Relaxed structures from a DFT study of SiH3SiHSiH3 adsorbed on Si-terminated C54-TiSi2(111) precovered with 8.8 Si per nm²

They can include metastable forms and reference structures, such as a clean host or a free molecule. Learned potentials proposed many of the starting structures, and made any amorphous part.

A slab (H7Si63Ti24), relaxed in rev-vdW-DF2 with the first 30 atoms held:
94
Lattice="11.8869 0 0 -3.2621 11.4608 0 0 0 25" pbc="T T F"
Si 0.07 2.651 6
Si 6.014 2.651 6
Si 2.945 6.471 6
Si 8.889 6.471 6
Si -0.123 10.292 6
Si 5.82 10.292 6
Si 3.042 1.896 6.934
Si 8.986 1.896 6.934
Si -0.026 5.716 6.934
Si 5.917 5.716 6.934
Si 2.849 9.536 6.934
Si 8.792 9.536 6.934
Ti 5.072 0.384 7.256
Ti 11.016 0.384 7.256
Ti 2.004 4.204 7.256
Ti 7.947 4.204 7.256
Ti -1.065 8.024 7.256
Ti 4.879 8.024 7.256
Ti -0.968 3.448 8.19
Ti 4.975 3.448 8.19
Ti 1.907 7.269 8.19
Ti 7.85 7.269 8.19
Ti -1.162 11.089 8.19
Ti 4.782 11.089 8.19
Si 1.062 1.936 8.512
Si 7.005 1.936 8.512
Si 3.937 5.757 8.512
Si 9.88 5.757 8.512
Si 0.868 9.577 8.512
Si 6.812 9.577 8.512
Si 4.014 1.187 9.427
Si 9.958 1.185 9.428
Si 0.949 5.002 9.426
Si 6.891 5.003 9.425
Si -2.119 8.821 9.433
Si 3.824 8.824 9.427
Si 2.915 3.441 9.702
Si 8.858 3.441 9.699
Si -0.151 7.26 9.705
Si 5.786 7.261 9.699
Si 2.721 11.078 9.7
Si 8.658 11.085 9.692
Si -0.039 2.657 10.682
Si 5.905 2.656 10.678
Si 2.835 6.472 10.686
Si 8.779 6.468 10.682
Si -0.226 10.295 10.713
Si 5.707 10.293 10.684
Ti 2.027 1.159 11.002
Ti 7.967 1.159 10.992
Ti -1.042 4.983 10.987
Ti 4.898 4.979 10.984
Ti 1.832 8.792 10.988
Ti 7.765 8.787 10.981
Ti 4.947 0.398 11.923
Ti 10.862 0.397 11.927
Ti 1.867 4.206 11.932
Ti 7.804 4.198 11.923
Ti 4.744 8.029 11.936
Ti -1.21 8.024 11.957
Si -2.272 10.393 12.122
Si 3.93 2.753 12.173
Si 9.865 2.752 12.174
Si 6.798 6.547 12.163
Si 0.857 6.563 12.185
Si 3.73 10.382 12.183
Si 0.943 1.893 13.19
Si 6.902 1.901 13.197
Si 3.843 5.703 13.196
Si 9.777 5.7 13.195
Si 0.903 9.61 13.224
Si 6.729 9.563 13.196
Si 2.895 0.471 13.549
Si 8.572 8.022 13.513
Si 8.806 0.428 13.575
Si -0.196 4.244 13.561
Si 5.752 4.248 13.561
Si 2.683 8.03 13.569
Si -1.272 9.594 14.185
Si 10.738 1.974 14.347
Si 7.685 5.772 14.348
Si 4.625 9.597 14.347
Si 4.811 1.974 14.353
Si 1.755 5.765 14.354
H 7.518 11 16.237
H -1.394 6.411 16.451
Si -1.521 9.57 16.517
H 7.343 8.631 16.802
H 0.742 7.403 17.088
Si 8.1 9.893 17.056
H -0.684 10.683 17.076
Si -0.739 7.483 17.26
H 7.995 10.246 18.505
H -1.082 7.287 18.701

A slab (H7Si63Ti24), relaxed in rev-vdW-DF2 with the first 30 atoms held:
94
Lattice="11.8869 0 0 -3.2621 11.4608 0 0 0 25" pbc="T T F"
Si 0.07 2.651 6
Si 6.014 2.651 6
Si 2.945 6.471 6
Si 8.889 6.471 6
Si -0.123 10.292 6
Si 5.82 10.292 6
Si 3.042 1.896 6.934
Si 8.986 1.896 6.934
Si -0.026 5.716 6.934
Si 5.917 5.716 6.934
Si 2.849 9.536 6.934
Si 8.792 9.536 6.934
Ti 5.072 0.384 7.256
Ti 11.016 0.384 7.256
Ti 2.004 4.204 7.256
Ti 7.947 4.204 7.256
Ti -1.065 8.024 7.256
Ti 4.879 8.024 7.256
Ti -0.968 3.448 8.19
Ti 4.975 3.448 8.19
Ti 1.907 7.269 8.19
Ti 7.85 7.269 8.19
Ti -1.162 11.089 8.19
Ti 4.782 11.089 8.19
Si 1.062 1.936 8.512
Si 7.005 1.936 8.512
Si 3.937 5.757 8.512
Si 9.88 5.757 8.512
Si 0.868 9.577 8.512
Si 6.812 9.577 8.512
Si 4.02 1.184 9.425
Si 9.961 1.181 9.433
Si 0.945 5.008 9.428
Si 6.889 5.006 9.428
Si -2.12 8.821 9.426
Si 3.821 8.823 9.425
Si 2.915 3.438 9.701
Si 8.852 3.445 9.693
Si -0.154 7.262 9.705
Si 5.789 7.262 9.698
Si 2.718 11.081 9.699
Si 8.667 11.078 9.702
Si -0.031 2.653 10.711
Si 5.9 2.654 10.684
Si 2.836 6.478 10.678
Si 8.782 6.477 10.683
Si -0.232 10.291 10.687
Si 5.71 10.288 10.681
Ti 2.027 1.148 10.978
Ti 7.957 1.147 10.981
Ti -1.04 4.977 11.01
Ti 4.898 4.981 10.992
Ti 1.83 8.8 10.987
Ti 7.776 8.804 10.987
Ti 4.939 0.39 11.934
Ti 10.87 0.383 11.948
Ti 1.877 4.221 11.926
Ti 7.794 4.217 11.928
Ti -1.204 8.026 11.936
Ti 4.736 8.019 11.924
Si 9.807 2.748 12.119
Si 3.92 2.743 12.184
Si 0.862 6.576 12.175
Si 6.798 6.573 12.17
Si -2.211 10.385 12.184
Si 3.731 10.369 12.163
Si 6.92 1.925 13.2
Si 1.097 1.968 13.202
Si 3.833 5.722 13.198
Si 9.763 5.713 13.197
Si 0.769 9.525 13.2
Si 6.71 9.525 13.197
Si 8.763 0.385 13.512
Si 2.879 0.396 13.56
Si 5.736 4.248 13.576
Si -0.176 4.277 13.569
Si 2.683 8.071 13.562
Si 8.621 8.066 13.563
Si 10.816 1.928 14.18
Si 7.664 5.799 14.342
Si 4.618 9.595 14.347
Si 4.816 1.958 14.35
Si 1.74 5.795 14.35
Si -1.321 9.601 14.361
Si 10.737 1.785 16.519
H 7.853 3.124 16.549
H 1.552 3.425 16.569
H 10.308 0.386 16.854
H 1.914 1.036 16.904
H 9.649 4.718 16.978
Si 1.044 2.198 17.257
Si 9.148 3.341 17.264
H 1.079 2.416 18.735
H 8.93 3.192 18.735

A slab (H7Si63Ti24), relaxed in rev-vdW-DF2 with the first 30 atoms held:
94
Lattice="11.8869 0 0 -3.2621 11.4608 0 0 0 25" pbc="T T F"
Si 0.07 2.651 6
Si 6.014 2.651 6
Si 2.945 6.471 6
Si 8.889 6.471 6
Si -0.123 10.292 6
Si 5.82 10.292 6
Si 3.042 1.896 6.934
Si 8.986 1.896 6.934
Si -0.026 5.716 6.934
Si 5.917 5.716 6.934
Si 2.849 9.536 6.934
Si 8.792 9.536 6.934
Ti 5.072 0.384 7.256
Ti 11.016 0.384 7.256
Ti 2.004 4.204 7.256
Ti 7.947 4.204 7.256
Ti -1.065 8.024 7.256
Ti 4.879 8.024 7.256
Ti -0.968 3.448 8.19
Ti 4.975 3.448 8.19
Ti 1.907 7.269 8.19
Ti 7.85 7.269 8.19
Ti -1.162 11.089 8.19
Ti 4.782 11.089 8.19
Si 1.062 1.936 8.512
Si 7.005 1.936 8.512
Si 3.937 5.757 8.512
Si 9.88 5.757 8.512
Si 0.868 9.577 8.512
Si 6.812 9.577 8.512
Si 4.015 1.182 9.425
Si 9.961 1.181 9.426
Si 0.951 5.004 9.426
Si 6.893 5.001 9.432
Si -2.124 8.828 9.428
Si 3.821 8.826 9.428
Si 2.911 3.44 9.699
Si 8.861 3.438 9.702
Si -0.154 7.258 9.701
Si 5.783 7.265 9.693
Si 2.721 11.082 9.699
Si 8.665 11.082 9.704
Si 5.904 2.647 10.68
Si -0.039 2.651 10.687
Si 2.831 6.475 10.684
Si 8.786 6.473 10.712
Si -0.233 10.298 10.678
Si 5.713 10.297 10.683
Ti 2.023 1.16 10.986
Ti 7.97 1.163 10.988
Ti -1.042 4.97 10.981
Ti 4.888 4.967 10.979
Ti 1.83 8.801 10.992
Ti 7.778 8.797 11.009
Ti 4.93 0.378 11.924
Ti 10.877 0.385 11.936
Ti 1.87 4.21 11.935
Ti 7.801 4.203 11.948
Ti -1.191 8.04 11.925
Ti 4.725 8.038 11.927
Si 6.737 6.567 12.121
Si 3.924 2.728 12.162
Si 9.869 2.745 12.185
Si 0.853 6.563 12.184
Si -2.206 10.396 12.174
Si 3.729 10.393 12.173
Si 0.962 1.884 13.2
Si 6.904 1.883 13.197
Si 3.854 5.745 13.197
Si 9.916 5.788 13.209
Si 0.766 9.543 13.198
Si 6.694 9.533 13.196
Si 5.694 4.201 13.506
Si 2.877 0.431 13.562
Si 8.814 0.424 13.563
Si -0.19 4.216 13.565
Si 2.669 8.07 13.576
Si 8.643 8.102 13.565
Si 7.748 5.755 14.18
Si 4.812 1.954 14.348
Si 1.75 5.778 14.348
Si -1.327 9.617 14.349
Si 4.6 9.614 14.347
Si 10.759 1.958 14.361
H 4.998 7.373 16.39
Si 7.6 5.58 16.512
H -1.354 6.802 16.682
H 7.884 4.14 16.832
H 4.471 5.029 16.823
Si 5.408 6.147 17.142
H 8.8 8.408 17.279
Si 9.246 6.99 17.42
H 5.355 6.436 18.608
H 9.454 6.681 18.867

A slab (H7Si63Ti24), relaxed in rev-vdW-DF2 with the first 30 atoms held:
94
Lattice="11.8869 0 0 -3.2621 11.4608 0 0 0 25" pbc="T T F"
Si 0.07 2.651 6
Si 6.014 2.651 6
Si 2.945 6.471 6
Si 8.889 6.471 6
Si -0.123 10.292 6
Si 5.82 10.292 6
Si 3.042 1.896 6.934
Si 8.986 1.896 6.934
Si -0.026 5.716 6.934
Si 5.917 5.716 6.934
Si 2.849 9.536 6.934
Si 8.792 9.536 6.934
Ti 5.072 0.384 7.256
Ti 11.016 0.384 7.256
Ti 2.004 4.204 7.256
Ti 7.947 4.204 7.256
Ti -1.065 8.024 7.256
Ti 4.879 8.024 7.256
Ti -0.968 3.448 8.19
Ti 4.975 3.448 8.19
Ti 1.907 7.269 8.19
Ti 7.85 7.269 8.19
Ti -1.162 11.089 8.19
Ti 4.782 11.089 8.19
Si 1.062 1.936 8.512
Si 7.005 1.936 8.512
Si 3.937 5.757 8.512
Si 9.88 5.757 8.512
Si 0.868 9.577 8.512
Si 6.812 9.577 8.512
Si 4.016 1.183 9.425
Si 9.961 1.182 9.426
Si 0.949 5.004 9.427
Si 6.893 5.001 9.433
Si -2.123 8.828 9.427
Si 3.821 8.826 9.428
Si 2.911 3.441 9.699
Si 8.861 3.44 9.705
Si -0.153 7.258 9.7
Si 5.783 7.264 9.692
Si 2.721 11.082 9.699
Si 8.664 11.082 9.702
Si 5.904 2.647 10.682
Si -0.04 2.651 10.686
Si 2.832 6.473 10.684
Si 8.786 6.475 10.713
Si -0.232 10.297 10.678
Si 5.711 10.297 10.682
Ti 2.024 1.158 10.984
Ti 7.97 1.163 10.987
Ti -1.044 4.971 10.988
Ti 4.89 4.967 10.981
Ti 1.83 8.8 10.992
Ti 7.777 8.8 11.001
Ti 4.929 0.377 11.923
Ti 10.879 0.385 11.932
Ti 1.869 4.209 11.936
Ti -1.189 8.038 11.923
Ti 4.725 8.037 11.927
Ti 7.802 4.204 11.957
Si 6.74 6.573 12.122
Si 3.923 2.727 12.163
Si 9.869 2.743 12.186
Si 0.855 6.562 12.183
Si -2.207 10.393 12.173
Si 3.728 10.392 12.174
Si 0.968 1.883 13.196
Si 6.903 1.879 13.195
Si 3.854 5.743 13.196
Si 9.915 5.79 13.224
Si 0.765 9.542 13.197
Si 6.693 9.534 13.19
Si 5.698 4.202 13.513
Si 8.646 8.112 13.548
Si 2.877 0.428 13.561
Si 8.817 0.423 13.562
Si -0.192 4.21 13.569
Si 2.669 8.068 13.575
Si 7.74 5.775 14.185
Si 4.811 1.951 14.348
Si 1.75 5.776 14.347
Si 4.602 9.614 14.347
Si 10.767 1.944 14.354
Si -1.326 9.614 14.353
H 4.628 7.151 16.245
H 7.67 2.601 16.462
Si 7.494 5.757 16.517
H 4.484 4.778 16.803
H 9.794 3.63 17.081
Si 5.226 6.048 17.059
H 8.316 6.886 17.068
Si 8.314 3.686 17.264
H 5.118 6.397 18.509
H 7.984 3.489 18.708
